Relaxed point defects in Sc6Cu23 (Fm-3m)

Each is one defect in a periodic cell, named by the atoms that it adds and removes. Nearby atoms may have rearranged, and its site needn't be the most stable one. Unless it was free, the lattice is the bulk crystal's, which may come from another functional.

One interstitial H atom (Cu23HSc6), relaxed in r2SCAN with the lattice free:
30
Lattice="5.8423 0 -5.8423 -5.8423 -5.8423 0 0 5.8423 -5.8423" pbc="T T T"
Cu 2.002 2 -9.707
Cu 3.846 3.843 -9.707
Sc 0.003 0 -9.264
Cu 3.846 2 -7.863
Cu 2.002 3.843 -7.863
Cu -1.406 -1.408 -7.272
Cu 1.411 -1.408 -7.272
Cu -1.406 1.409 -7.272
Cu 1.411 1.409 -7.272
Sc 0.003 -3.4 -5.864
Sc -3.398 0 -5.864
Cu 0.003 0 -5.864
Sc 3.403 0 -5.864
Cu 2.924 2.922 -5.864
Sc 0.003 3.401 -5.864
Cu -1.406 -1.408 -4.455
Cu 1.411 -1.408 -4.455
Cu -1.406 1.409 -4.455
Cu 1.411 1.409 -4.455
Cu -1.997 -3.843 -3.865
Cu -3.84 -1.999 -3.865
Cu 0.003 -2.921 -2.943
Cu -2.919 0 -2.943
Cu 2.924 0 -2.943
Cu 0.003 2.922 -2.943
Sc 0.003 0 -2.463
Cu -3.84 -3.843 -2.021
Cu -1.997 -1.999 -2.021
Cu -2.919 -2.921 -0.022
H 0.003 0 -0.022
